Relaxed surfaces of Ba6Mg23 (Fm-3m)

Miller indices refer to the conventional cell with roughly a = 15.2 Å. A slab's termination, or an adsorbate's site, needn't be the most stable one. Unless it was free, the lattice is the bulk crystal's, which may come from another functional.

A (310) slab (30 Ba and 115 Mg atoms, net moment 0.4 μB), relaxed in r2SCAN+rVV10 with the first 58 atoms held:
145
Lattice="15.1592 0 0 0 23.9687 0 0 0 27.8501" pbc="T T F"
Mg 1.866 10.768 12.028
Mg 13.293 10.768 12.028
Mg 0 4.794 12.065
Mg 7.58 4.794 12.065
Ba 3.19 16.778 12.065
Mg 7.58 16.778 12.065
Ba 11.97 16.778 12.065
Mg 1.866 22.789 12.101
Mg 13.293 22.789 12.101
Ba 7.58 8.579 12.694
Mg 4.888 3.404 12.759
Mg 10.271 3.404 12.759
Mg 4.888 11.29 13.072
Mg 10.271 11.29 13.072
Ba 0 19.804 13.073
Mg 5.713 14.418 13.245
Mg 9.446 14.418 13.245
Mg 1.866 2.36 13.281
Mg 13.293 2.36 13.281
Mg 3.79 8.389 13.263
Mg 11.369 8.389 13.263
Mg 3.79 20.373 13.263
Mg 11.369 20.373 13.263
Mg 2.691 5.489 13.454
Mg 12.468 5.489 13.454
Ba 7.58 20.943 13.453
Ba 0 8.199 13.832
Mg 2.691 13.374 13.767
Mg 12.468 13.374 13.767
Mg 5.713 17.958 14.425
Mg 9.446 17.958 14.425
Mg 0 0 14.462
Ba 4.39 0 14.462
Ba 10.769 0 14.462
Mg 5.713 6.01 14.498
Mg 9.446 6.01 14.498
Mg 0 11.984 14.462
Mg 7.58 11.984 14.462
Ba 0 15.769 15.091
Mg 2.691 10.595 15.156
Mg 12.468 10.595 15.156
Ba 7.58 3.026 15.47
Mg 2.691 18.48 15.469
Mg 12.468 18.48 15.469
Mg 1.866 21.608 15.642
Mg 13.293 21.608 15.642
Mg 3.79 3.595 15.66
Mg 11.369 3.595 15.66
Mg 5.713 9.551 15.678
Mg 9.446 9.551 15.678
Mg 3.79 15.58 15.66
Mg 11.369 15.58 15.66
Ba 0 4.165 15.85
Mg 4.888 12.679 15.851
Mg 10.271 12.679 15.851
Ba 7.58 15.39 16.229
Mg 4.888 20.565 16.164
Mg 10.271 20.565 16.164
Ba 7.593 17.988 7.884
Mg 10.414 13.124 8.061
Ba 15.156 5.89 8.253
Mg 4.91 20.741 8.33
Mg 10.249 20.765 8.326
Mg 3.843 5.845 8.626
Mg 11.316 5.811 8.621
Ba 7.579 6.455 8.602
Mg 11.267 17.893 8.629
Ba 0.043 17.973 8.575
Mg 13.462 12.129 8.732
Mg 12.529 15.153 8.735
Mg 3.92 17.852 8.654
Mg 5.856 0.005 8.806
Mg 9.301 0.01 8.804
Mg 1.543 12.061 8.841
Mg 2.782 14.997 8.762
Mg 2.731 22.906 9.007
Mg 12.429 22.907 9.003
Ba 4.181 9.519 9.464
Ba 10.954 9.521 9.462
Mg 7.577 21.468 9.647
Mg 9.415 3.371 9.745
Mg 5.742 3.383 9.753
Mg 15.131 9.513 9.844
Mg 0.003 21.665 9.774
Mg 9.395 15.539 9.851
Mg 5.776 15.56 9.901
Ba 0.001 1.382 10.182
Mg 2.634 20.121 10.348
Mg 12.541 20.127 10.35
Ba 7.585 12.507 10.561
Mg 12.543 4.05 10.681
Mg 2.62 4.057 10.67
Mg 3.779 1.16 10.878
Mg 11.385 1.163 10.875
Mg 3.809 13.113 10.872
Mg 11.37 13.173 10.938
Mg 5.765 19.092 10.902
Mg 9.403 19.086 10.894
Mg 1.888 7.186 10.959
Mg 13.263 7.183 10.954
Mg 4.899 22.195 11.118
Mg 10.259 22.197 11.116
Ba 15.153 13.964 11.22
Mg 4.946 6.205 11.38
Mg 10.215 6.192 11.383
Ba 7.579 0.916 11.772
Mg 7.569 7.172 16.541
Mg 13.303 1.161 16.731
Mg 1.932 13.136 16.74
Mg 13.228 13.134 16.739
Mg 1.87 1.184 16.777
Mg 7.58 19.099 16.755
Ba 3.034 7.226 16.874
Ba 12.118 7.235 16.861
Mg 0 19.312 16.884
Ba 7.59 23.074 17.515
Mg 4.838 17.705 17.588
Mg 10.323 17.706 17.585
Mg 4.861 1.721 17.878
Mg 10.241 1.752 17.884
Mg 5.689 5 17.949
Mg 9.413 5.022 17.94
Mg 3.882 10.735 18.036
Mg 11.267 10.733 18.033
Mg 1.724 16.927 18.007
Mg 13.437 16.924 18.002
Mg 3.804 22.758 17.98
Mg 11.393 22.767 18.054
Ba 0.001 10.508 18.206
Ba 7.578 11.369 18.303
Mg 2.737 19.895 18.303
Mg 12.433 19.894 18.305
Mg 2.706 3.815 18.528
Mg 12.344 3.879 18.578
Mg 0.004 14.433 18.682
Ba 0.044 22.63 18.729
Mg 5.893 8.211 18.831
Mg 9.264 8.217 18.828
Mg 7.554 2.691 18.925
Mg 15.091 2.527 19.04
Mg 5.893 20.301 19.036
Mg 9.264 20.285 19.04
Ba 4.028 14.385 19.322
Ba 11.129 14.387 19.313
Mg 12.503 1.078 19.8

A (211) slab (24 Ba and 92 Mg atoms, net moment 3.7 μB), relaxed in r2SCAN+rVV10 with the first 41 atoms held:
116
Lattice="10.7191 0 0 0 26.2564 0 0 0 27.7739" pbc="T T F"
Mg 3.806 11.574 11.891
Mg 6.913 11.574 11.891
Ba 0 11.287 12.298
Mg 0 1.077 12.741
Mg 0 4.376 12.788
Mg 0 7.675 12.835
Mg 5.36 9.037 12.788
Mg 5.36 14.272 12.788
Mg 0 17.504 12.788
Mg 5.36 17.504 12.788
Mg 5.36 20.736 12.788
Mg 5.36 25.971 12.788
Ba 0 23.722 13.278
Mg 3.806 23.434 13.685
Mg 6.913 23.434 13.685
Ba 3.104 6.218 14.09
Ba 7.615 6.218 14.09
Mg 0 14.682 14.089
Mg 2.68 0 14.335
Mg 8.039 0 14.335
Mg 2.68 13.128 14.335
Mg 8.039 13.128 14.335
Mg 2.72 16.427 14.312
Mg 7.999 16.427 14.312
Mg 2.639 9.83 14.359
Mg 8.08 9.83 14.359
Mg 5.36 11.574 14.582
Ba 2.255 20.039 14.58
Ba 8.464 20.039 14.58
Mg 1.554 2.822 14.986
Mg 9.166 2.822 14.986
Ba 5.36 2.535 15.393
Mg 5.36 18.582 15.836
Mg 0 0.285 15.883
Mg 0 5.52 15.883
Mg 0 8.752 15.883
Mg 5.36 8.752 15.883
Mg 0 11.984 15.883
Mg 0 17.219 15.883
Mg 5.36 21.88 15.883
Mg 5.36 25.179 15.93
Mg 0 5.929 7.883
Ba 2.827 23.852 7.881
Ba 7.892 23.852 7.881
Mg 2.639 4.341 8.243
Mg 8.08 4.341 8.243
Mg 2.663 7.565 8.314
Mg 8.056 7.565 8.314
Mg 5.36 2.716 8.388
Ba 2.373 11.279 8.368
Ba 8.346 11.279 8.368
Mg 2.747 17.553 8.374
Mg 7.972 17.553 8.374
Mg 2.506 1.215 8.474
Mg 8.213 1.215 8.474
Mg 1.559 20.38 8.752
Mg 9.16 20.38 8.752
Ba 5.36 19.991 9.185
Mg 0 3.117 9.591
Mg 0 8.565 9.63
Mg 5.36 26.195 9.588
Mg 5.36 9.698 9.694
Mg 5.36 13.137 9.746
Mg 0 17.815 9.661
Mg 5.36 16.366 9.786
Mg 0 22.926 9.84
Mg 0 26.097 9.803
Ba 5.36 6.118 10.216
Mg 1.523 5.91 10.633
Mg 9.196 5.91 10.633
Mg 5.36 23.428 10.862
Ba 2.254 14.976 10.992
Ba 8.465 14.976 10.992
Mg 2.666 8.767 11.243
Mg 8.053 8.767 11.243
Mg 2.71 21.878 11.199
Mg 8.009 21.878 11.199
Mg 2.654 25.178 11.249
Mg 8.066 25.178 11.249
Mg 2.717 18.603 11.34
Mg 8.002 18.603 11.34
Ba 3.133 2.563 11.539
Ba 7.586 2.563 11.539
Mg 0 20.299 11.501
Ba 5.36 14.991 16.402
Mg 1.612 14.626 16.749
Mg 9.107 14.626 16.749
Mg 5.36 5.916 17.054
Ba 2.248 23.847 17.313
Ba 8.472 23.847 17.313
Mg 2.632 4.435 17.445
Mg 8.087 4.435 17.445
Mg 2.567 7.681 17.413
Mg 8.152 7.681 17.413
Mg 2.658 17.53 17.424
Mg 8.061 17.53 17.424
Mg 2.709 1.273 17.543
Mg 8.01 1.273 17.543
Mg 0 2.924 17.68
Ba 3.075 11.25 17.767
Ba 7.644 11.25 17.767
Mg 3.776 20.393 18.084
Mg 6.943 20.393 18.084
Mg 5.36 26.249 18.647
Mg 0 9.797 18.686
Ba 0 19.931 18.701
Mg 5.36 3.232 18.793
Mg 0 12.997 18.831
Mg 0 16.162 18.758
Mg 5.36 23.014 18.788
Mg 0 0.177 18.905
Mg 5.36 8.487 18.895
Mg 5.36 17.882 18.885
Ba 0 6.229 19.586
Mg 3.811 5.956 19.734
Mg 6.908 5.956 19.734

A (221) slab (30 Ba and 115 Mg atoms, net moment 2.6 μB), relaxed in r2SCAN+rVV10 with the first 77 atoms held:
145
Lattice="10.7191 0 0 0 32.1574 0 0 0 30.7944" pbc="T T F"
Mg 5.36 11.572 12.128
Mg 5.36 14.81 12.221
Mg 2.639 19.625 12.166
Mg 8.08 19.625 12.166
Mg 5.36 27.678 12.205
Ba 2.255 25.763 12.388
Ba 8.464 25.763 12.388
Mg 0 6.913 12.624
Mg 0 1.787 12.788
Mg 0 17.865 12.788
Mg 5.36 17.865 12.788
Mg 0 28.817 12.953
Ba 2.255 9.967 13.188
Ba 8.464 9.967 13.188
Mg 5.36 8.053 13.372
Mg 2.639 16.106 13.41
Mg 8.08 16.106 13.41
Mg 5.36 20.92 13.356
Mg 5.36 24.159 13.449
Mg 1.554 31.407 13.685
Mg 9.166 31.407 13.685
Ba 5.36 30.937 13.852
Mg 2.68 6.253 14.052
Mg 8.039 6.253 14.052
Mg 2.68 22.332 14.052
Mg 8.039 22.332 14.052
Ba 0 13.726 14.252
Mg 3.806 13.256 14.418
Mg 6.913 13.256 14.418
Mg 0 4.453 14.731
Mg 0 20.504 14.654
Mg 0 23.743 14.747
Mg 2.72 28.557 14.693
Mg 7.999 28.557 14.693
Ba 3.104 2.538 14.915
Ba 7.615 2.538 14.915
Mg 5.36 15.846 15.15
Mg 5.36 10.719 15.315
Mg 0 26.798 15.315
Mg 5.36 26.798 15.315
Mg 5.36 5.593 15.48
Ba 3.104 18.9 15.715
Ba 7.615 18.9 15.715
Mg 0 16.986 15.899
Mg 2.72 25.038 15.937
Mg 7.999 25.038 15.937
Mg 0 29.853 15.882
Mg 0 0.934 15.975
Mg 3.806 8.182 16.212
Mg 6.913 8.182 16.212
Ba 0 7.712 16.378
Mg 2.68 15.185 16.578
Mg 8.039 15.185 16.578
Mg 2.68 31.264 16.578
Mg 8.039 31.264 16.578
Ba 5.36 22.659 16.778
Mg 1.554 22.189 16.944
Mg 9.166 22.189 16.944
Mg 2.639 5.332 17.219
Mg 8.08 5.332 17.219
Mg 5.36 29.437 17.181
Mg 5.36 0.518 17.274
Mg 5.36 13.385 17.258
Ba 2.255 11.471 17.441
Ba 8.464 11.471 17.441
Mg 0 24.778 17.677
Mg 0 3.573 17.841
Mg 5.36 3.573 17.841
Mg 0 19.652 17.841
Mg 0 14.525 18.006
Ba 2.255 27.833 18.241
Ba 8.464 27.833 18.241
Mg 5.36 6.628 18.409
Mg 5.36 25.918 18.425
Mg 2.639 1.814 18.463
Mg 8.08 1.814 18.463
Mg 5.36 9.867 18.502
Mg 0 10.933 8.031
Ba 5.36 12.8 8.71
Mg 1.575 13.484 8.72
Mg 9.144 13.484 8.72
Mg 0 5.792 9.729
Mg 2.632 10.518 9.706
Mg 8.087 10.518 9.706
Ba 2.912 16.907 9.832
Ba 7.807 16.907 9.832
Mg 0 2.651 9.873
Mg 0 8.84 10.212
Mg 5.36 19.811 10.446
Mg 5.36 9.005 10.466
Ba 3.095 0.974 10.577
Ba 7.625 0.974 10.577
Mg 2.628 7.291 10.877
Mg 8.091 7.291 10.877
Mg 0 11.906 10.948
Mg 0 15.076 11.017
Mg 0 31.259 10.976
Ba 0 21.787 11.191
Mg 3.78 22.434 11.189
Mg 6.939 22.434 11.189
Ba 5.36 4.875 11.522
Mg 2.74 13.405 11.492
Mg 7.979 13.405 11.492
Mg 2.733 29.485 11.629
Mg 7.987 29.485 11.629
Mg 1.634 4.323 11.882
Mg 9.085 4.323 11.882
Mg 1.576 17.128 18.687
Mg 9.144 17.128 18.687
Ba 5.36 16.603 18.991
Mg 2.74 24.115 19.002
Mg 7.979 24.115 19.002
Mg 2.725 8.054 19.152
Mg 7.994 8.054 19.152
Mg 3.748 31.105 19.427
Mg 6.971 31.105 19.427
Ba 0 31.674 19.352
Mg 0 6.279 19.628
Mg 0 22.374 19.641
Mg 0 9.45 19.725
Mg 2.678 14.169 19.843
Mg 8.042 14.169 19.843
Ba 3.078 20.475 20.142
Ba 7.641 20.475 20.142
Mg 5.36 1.653 20.192
Mg 5.36 12.432 20.18
Mg 5.36 28.601 20.222
Mg 0 12.523 20.353
Ba 3.045 4.616 20.801
Ba 7.674 4.616 20.801
Mg 0 2.701 20.942
Mg 2.633 10.906 20.928
Mg 8.087 10.906 20.928
Mg 0 18.706 20.897
Mg 0 15.498 20.973
Mg 2.676 0.953 21.498
Mg 8.043 0.953 21.498
Mg 2.619 16.954 21.508
Mg 8.101 16.954 21.508
Mg 5.36 31.355 21.931
Mg 1.612 7.989 22.002
Mg 9.107 7.989 22.002
Ba 5.36 8.698 21.974
Mg 0 5.486 22.643
Mg 0 10.53 22.613

A (221) slab (30 Ba and 115 Mg atoms, net moment 2.6 μB), relaxed in r2SCAN+rVV10 with the first 53 atoms held:
145
Lattice="10.7191 0 0 0 32.1574 0 0 0 28.4326" pbc="T T F"
Ba 2.255 24.26 12.09
Ba 8.464 24.26 12.09
Mg 5.36 3.055 12.257
Mg 5.36 22.345 12.273
Mg 2.639 30.398 12.312
Mg 8.08 30.398 12.312
Mg 5.36 6.294 12.35
Mg 1.554 13.541 12.587
Mg 9.166 13.541 12.587
Ba 5.36 13.072 12.753
Mg 2.68 4.466 12.953
Mg 8.039 4.466 12.953
Mg 2.68 20.545 12.953
Mg 8.039 20.545 12.953
Ba 0 28.019 13.153
Mg 3.806 27.549 13.319
Mg 6.913 27.549 13.319
Mg 0 2.639 13.556
Mg 0 5.877 13.649
Mg 2.72 10.692 13.594
Mg 7.999 10.692 13.594
Mg 0 18.745 13.633
Ba 3.104 16.831 13.816
Ba 7.615 16.831 13.816
Mg 5.36 30.138 14.052
Mg 0 8.933 14.216
Mg 5.36 8.933 14.216
Mg 5.36 25.011 14.216
Mg 5.36 19.885 14.381
Ba 3.104 1.035 14.616
Ba 7.615 1.035 14.616
Mg 2.72 7.173 14.838
Mg 7.999 7.173 14.838
Mg 0 11.988 14.784
Mg 0 31.278 14.8
Mg 0 15.226 14.877
Mg 3.806 22.474 15.113
Mg 6.913 22.474 15.113
Ba 0 22.004 15.28
Mg 2.68 13.399 15.48
Mg 8.039 13.399 15.48
Mg 2.68 29.478 15.48
Mg 8.039 29.478 15.48
Ba 5.36 4.794 15.68
Mg 1.554 4.324 15.846
Mg 9.166 4.324 15.846
Mg 5.36 11.572 16.082
Mg 2.639 19.625 16.121
Mg 8.08 19.625 16.121
Mg 5.36 14.81 16.175
Mg 5.36 27.678 16.159
Ba 2.255 25.763 16.343
Ba 8.464 25.763 16.343
Ba 0.007 10.331 8.033
Mg 8.232 18.839 8.015
Mg 2.675 2.418 8.144
Mg 3.844 9.665 8.36
Mg 6.895 9.673 8.356
Mg 0.169 20.193 8.545
Mg 10.674 16.997 8.73
Ba 3.096 31 8.697
Ba 7.71 31.107 8.715
Mg 7.942 24.923 8.839
Mg 2.841 24.924 8.85
Mg 0.112 0.727 9.028
Mg 5.356 12.212 9.085
Mg 0.024 23.295 9.123
Mg 5.395 7.133 9.238
Mg 5.43 1.938 9.296
Ba 3.098 15.268 9.367
Ba 7.619 15.255 9.354
Mg 5.405 23.169 9.461
Mg 8.14 21.563 9.625
Mg 0.015 26.368 9.593
Mg 2.666 21.619 9.757
Mg 0.003 13.513 9.9
Mg 3.82 4.565 10.013
Mg 0.018 29.628 9.996
Ba 10.708 4.206 10.051
Mg 6.925 4.563 10.059
Mg 2.648 11.609 10.429
Mg 8.077 11.605 10.427
Mg 8.096 27.716 10.435
Ba 5.381 19.183 10.463
Mg 2.645 27.698 10.464
Mg 1.642 18.63 10.753
Mg 5.37 25.964 10.835
Mg 9.157 18.647 10.866
Mg 8.141 1.749 11.034
Mg 5.373 29.11 11.057
Mg 2.62 1.714 11.152
Ba 2.276 7.894 11.23
Ba 8.461 7.901 11.241
Mg 5.369 9.791 11.258
Mg 0.001 21.217 11.489
Mg 5.383 32.13 11.634
Mg 0.018 16.098 11.718
Mg 0.004 10.922 11.823
Mg 10.699 32.128 11.919
Mg 10.699 17.894 16.513
Mg 0.004 6.943 16.609
Mg 0.018 1.767 16.714
Mg 5.383 17.892 16.798
Mg 0.001 28.805 16.944
Mg 5.369 8.075 17.174
Ba 2.276 9.971 17.202
Ba 8.461 9.964 17.192
Mg 2.62 16.152 17.28
Mg 8.141 16.117 17.399
Mg 5.373 20.912 17.375
Mg 5.37 24.059 17.597
Mg 9.157 31.376 17.566
Mg 1.642 31.393 17.679
Mg 2.648 6.256 18.004
Mg 8.077 6.26 18.005
Mg 2.645 22.325 17.968
Mg 8.096 22.307 17.997
Ba 5.381 30.84 17.97
Mg 3.82 13.301 18.419
Mg 6.925 13.302 18.373
Ba 10.708 13.659 18.382
Mg 0.018 20.395 18.437
Mg 0.003 4.353 18.533
Mg 2.666 28.404 18.676
Mg 0.015 23.655 18.839
Mg 8.14 28.459 18.808
Mg 5.405 26.854 18.971
Ba 3.098 2.597 19.065
Ba 7.619 2.61 19.078
Mg 5.43 15.927 19.137
Mg 5.395 10.732 19.195
Mg 5.356 5.653 19.347
Mg 0.024 26.728 19.309
Mg 0.112 17.138 19.405
Mg 2.841 25.098 19.582
Mg 7.942 25.099 19.593
Mg 10.674 0.868 19.702
Ba 7.71 18.916 19.718
Ba 3.096 19.022 19.736
Mg 0.169 29.83 19.887
Mg 3.844 8.2 20.072
Mg 6.895 8.192 20.077
Mg 2.675 15.447 20.289
Ba 0.007 7.534 20.399
Mg 8.232 31.184 20.418

A (511) slab (24 Ba and 92 Mg atoms, net moment 1.2 μB), relaxed in r2SCAN+rVV10 with the first 54 atoms held:
116
Lattice="10.7191 0 0 -5.3596 27.8492 0 0 0 28.7764" pbc="T T F"
Mg 1.554 4.425 11.948
Mg 9.166 4.425 11.948
Mg 0 7.267 11.895
Mg -2.639 21.137 11.939
Mg 2.639 21.137 11.939
Ba 5.36 26.654 12.124
Mg 2.68 1.547 12.276
Mg 8.039 1.547 12.276
Mg 0 15.472 12.276
Ba 5.36 4.289 12.428
Mg 2.639 9.807 12.613
Mg 8.08 9.807 12.613
Mg -1.554 26.519 12.604
Mg 1.554 26.519 12.604
Mg 0 23.676 12.657
Ba -3.104 17.642 12.89
Ba 3.104 17.642 12.89
Mg 5.36 8.087 12.984
Mg 0 12.346 13.331
Mg 0 2.332 13.64
Mg 2.68 6.704 13.735
Mg 8.039 6.704 13.735
Mg 0 20.629 13.735
Mg 5.36 20.629 13.735
Mg 5.36 11.077 13.83
Mg 5.36 1.063 14.138
Mg 0 5.322 14.485
Ba -3.104 23.616 14.58
Ba 3.104 23.616 14.58
Mg 0 17.582 14.812
Mg 2.72 3.602 14.856
Mg 7.999 3.602 14.856
Mg -1.554 14.739 14.866
Mg 1.554 14.739 14.866
Ba 0 9.12 15.042
Mg 2.68 11.862 15.193
Mg 8.039 11.862 15.193
Mg 0 25.786 15.193
Ba 5.36 14.604 15.345
Mg 3.806 8.984 15.521
Mg 6.913 8.984 15.521
Mg -2.639 20.121 15.53
Mg 2.639 20.121 15.53
Mg 5.36 6.142 15.575
Ba 2.255 0.107 15.807
Ba 8.464 0.107 15.807
Mg 5.36 18.402 15.902
Mg 0 22.661 16.249
Mg 0 12.646 16.557
Mg 0 3.094 16.652
Mg 5.36 3.094 16.652
Mg -2.68 17.019 16.652
Mg 2.68 17.019 16.652
Mg 5.36 21.391 16.747
Mg 0 18.284 8.13
Mg 0 27.692 8.065
Mg 0 0.008 8.621
Ba 2.924 2.775 8.603
Ba 7.796 2.775 8.603
Mg 0 8.542 8.702
Mg -3.81 21.907 9.067
Mg 3.81 21.907 9.067
Mg 5.36 24.755 9.18
Mg 2.292 10.786 9.302
Mg 8.427 10.786 9.302
Ba 0 21.845 9.328
Mg 0 5.274 9.402
Mg -2.624 19.087 9.445
Mg 2.624 19.087 9.445
Mg -1.524 16.125 9.654
Mg 1.524 16.125 9.654
Mg -2.631 27.073 9.67
Mg 2.631 27.073 9.67
Ba 3.125 7.296 9.917
Ba 7.594 7.296 9.917
Mg 0 13.215 9.875
Mg 0 25.493 10.124
Mg 0 2.207 10.581
Mg 5.36 19.778 10.721
Mg 5.36 10.31 10.76
Mg -2.664 24.156 10.829
Mg 2.664 24.156 10.829
Mg 5.36 0.784 10.909
Mg 0 10.29 11.19
Mg 0 18.647 11.313
Mg 5.36 22.838 11.636
Ba 3.184 13.359 11.662
Ba 7.535 13.359 11.662
Mg 5.36 11.419 16.964
Mg 0 15.614 17.421
Mg 5.36 0.102 17.602
Ba 2.229 6.126 17.559
Ba 8.49 6.126 17.559
Mg 2.8 14.047 17.635
Mg 7.919 14.047 17.635
Mg -1.62 25.078 17.787
Mg 1.62 25.078 17.787
Mg -2.595 22.113 18.013
Mg 2.595 22.113 18.013
Mg 5.36 8.214 18.067
Ba 0 19.407 18.129
Mg 2.758 2.65 18.269
Mg 7.961 2.65 18.269
Mg 5.36 16.436 18.283
Mg 3.802 19.314 18.408
Mg 6.917 19.314 18.408
Ba 2.347 10.49 18.714
Ba 8.372 10.49 18.714
Mg 0 0.976 18.837
Ba 5.36 24.771 18.801
Mg 5.36 5.102 18.872
Mg 0 23.052 19.396
Mg -2.613 27.523 19.402
Mg 2.613 27.523 19.402
Mg 0 26.137 20.188
Ba 5.36 2.002 20.687
